Relaxed surfaces of AgCo2O4 (P2/m)

Miller indices refer to the conventional cell with roughly a = 4.9 Å, b = 2.8 Å, c = 6.3 Å, beta = 105.0°. A slab's termination, or an adsorbate's site, needn't be the most stable one. Unless it was free, the lattice is the bulk crystal's, which may come from another functional.

A (101) slab (4 Ag, 8 Co and 16 O atoms, net moment 3.8 μB), relaxed in r2SCAN with the first 14 atoms held:
28
Lattice="2.8111 0 0 0 9.0804 0 0 0 26.133" pbc="T T F"
O 0 3.986 10.462
Co 1.406 2.742 10.642
O 0 1.499 10.822
O 1.406 5.765 12.136
Ag 0 0 12.273
Co 0 4.54 12.273
O 1.406 3.315 12.409
O 0 7.581 13.724
Co 1.406 6.338 13.904
O 0 5.095 14.083
O 1.406 0.281 15.398
Ag 0 3.596 15.535
Co 0 8.136 15.535
O 1.406 6.91 15.671
O 0 0.242 7.265
O 0 6.97 7.61
Co 1.406 8.137 7.551
O 1.406 2.126 8.891
Co 0 0.927 9.013
Ag 0 5.496 9.031
O 1.406 8.766 9.236
O 0 2.054 16.958
Co 1.406 0.775 17.179
Ag 1.406 5.501 17.274
O 0 8.653 17.33
O 1.406 3.899 18.613
Co 0 2.708 18.678
O 1.406 1.519 18.902

A (11-3) slab (7 Ag, 14 Co and 28 O atoms, net moment 6.8 μB), relaxed in r2SCAN:
49
Lattice="5.6098 0 0 -0.235 8.8139 0 0 0 24.773" pbc="T T F"
O -0.124 7.289 7.248
O 2.708 7.289 7.255
Co 1.296 6.091 7.445
O -0.111 4.91 7.51
O 2.713 4.911 7.495
Co 4.101 6.091 7.508
O 1.511 0.314 8.923
O 4.325 0.343 8.901
Ag 2.804 3.438 8.94
Ag -0.013 3.475 8.989
Co -0.137 7.928 9.014
Co 2.698 7.943 9.023
O 1.29 6.67 9.194
O 4.086 6.682 9.213
O 0.091 2.099 10.557
O 2.911 2.104 10.551
Co 1.518 0.837 10.703
Co 4.299 0.834 10.685
Ag 1.495 5.286 10.744
O -0.131 8.417 10.845
O 2.674 8.432 10.836
O 4.294 3.832 12.295
O 1.501 3.872 12.264
Co 0.093 2.616 12.387
Co 2.897 2.616 12.387
Ag -0.025 7.023 12.387
O 1.501 1.4 12.478
O 4.294 1.359 12.509
O 0.081 5.628 13.928
O 2.886 5.613 13.937
Ag 4.065 8.759 14.029
Co 1.496 4.397 14.088
Co 4.277 4.394 14.07
O 0.094 3.132 14.216
O 2.884 3.127 14.222
O 1.474 7.363 15.56
O 4.27 7.375 15.579
Ag 0.198 1.756 15.784
Ag 2.991 1.793 15.833
O 4.284 4.917 15.85
Co 0.087 6.118 15.759
Co 2.862 6.102 15.75
O 1.47 4.888 15.872
O 0.296 0.321 17.263
O 3.082 0.321 17.278
Co 1.459 7.954 17.265
Co 4.264 7.954 17.328
O 0.074 6.756 17.525
O 2.852 6.757 17.518

A (001) slab (4 Ag, 8 Co and 16 O atoms, net moment 4.6 μB), relaxed in r2SCAN with the first 10 atoms held:
28
Lattice="2.8111 0 0 0 9.7093 0 0 0 24.5204" pbc="T T F"
Co 0 1.492 10.251
Co 1.406 3.919 10.251
Co 0 6.347 10.251
Co 1.406 8.774 10.251
O 1.406 0.676 11.175
O 0 3.119 11.219
O 1.406 5.531 11.175
O 0 7.974 11.219
Ag 0 2.984 13.301
Ag 0 7.839 13.301
Ag 1.427 0.769 7.365
Ag 0.017 3.247 7.361
O 1.405 2.312 9.299
O 0 4.688 9.264
O 1.406 7.165 9.341
O 2.811 9.596 9.252
O 1.404 0.513 15.379
O 2.81 2.918 15.372
O 1.404 5.369 15.378
O 2.81 7.772 15.374
Co 2.81 4.571 16.345
Co 2.81 9.425 16.346
Co 1.404 2.097 16.365
Co 1.404 6.952 16.367
O 1.404 3.739 17.213
O 1.404 8.593 17.215
O 2.81 1.311 17.266
O 2.81 6.165 17.266

A (102) slab (10 Ag, 20 Co and 40 O atoms, net moment 13.6 μB), relaxed in r2SCAN with the first 24 atoms held:
70
Lattice="5.6223 0 0 0 13.0889 0 0 0 25.5048" pbc="T T F"
Ag 0 0 11.032
Ag 2.811 0 11.032
Co 1.406 6.544 11.032
Co 4.217 6.544 11.032
O 0 5.385 11.516
O 2.811 5.385 11.516
O 1.406 9.845 11.726
O 4.217 9.845 11.726
Co 0 8.692 12.163
Co 2.811 8.692 12.163
O 1.406 7.539 12.601
O 4.217 7.539 12.601
O 0 11.999 12.811
O 2.811 11.999 12.811
Ag 0 4.295 13.295
Ag 2.811 4.295 13.295
Co 1.406 10.839 13.295
Co 4.217 10.839 13.295
O 0 9.68 13.779
O 2.811 9.68 13.779
O 1.406 1.051 13.989
O 4.217 1.051 13.989
Co 0 12.987 14.426
Co 2.811 12.987 14.426
O 1.406 1.1 7.247
O 4.217 1.1 7.247
Co 0 13.035 7.659
Co 2.811 13.035 7.659
O 1.406 11.872 7.975
O 4.217 11.872 7.975
O 0 3.355 8.322
O 2.811 3.355 8.322
Co 1.406 2.244 8.773
Co 4.217 2.244 8.773
O 0 1.123 9.333
O 2.811 1.124 9.333
O 1.406 5.524 9.488
O 4.217 5.524 9.488
Ag 1.406 10.786 9.79
Ag 4.217 10.786 9.79
Co 0 4.385 9.868
Co 2.811 4.385 9.868
O 1.406 3.236 10.353
O 4.217 3.236 10.353
O 0 7.696 10.594
O 2.811 7.696 10.594
O 1.406 11.835 14.85
O 4.217 11.835 14.85
O 0 3.221 15.066
O 2.811 3.221 15.066
Co 1.406 2.051 15.529
Co 4.217 2.051 15.529
Ag 0 8.574 15.535
Ag 2.811 8.574 15.534
O 0 0.913 16.045
O 2.811 0.913 16.044
O 1.406 5.352 16.163
O 4.217 5.352 16.163
Co 0 4.233 16.674
Co 2.811 4.233 16.674
O 1.406 3.039 17.158
O 4.217 3.039 17.158
O 0 7.507 17.288
O 2.811 7.508 17.288
Co 1.406 6.392 17.633
Co 4.217 6.392 17.633
O 0 5.315 18.22
O 2.811 5.315 18.22
Ag 0 1.444 18.293
Ag 2.811 1.441 18.292
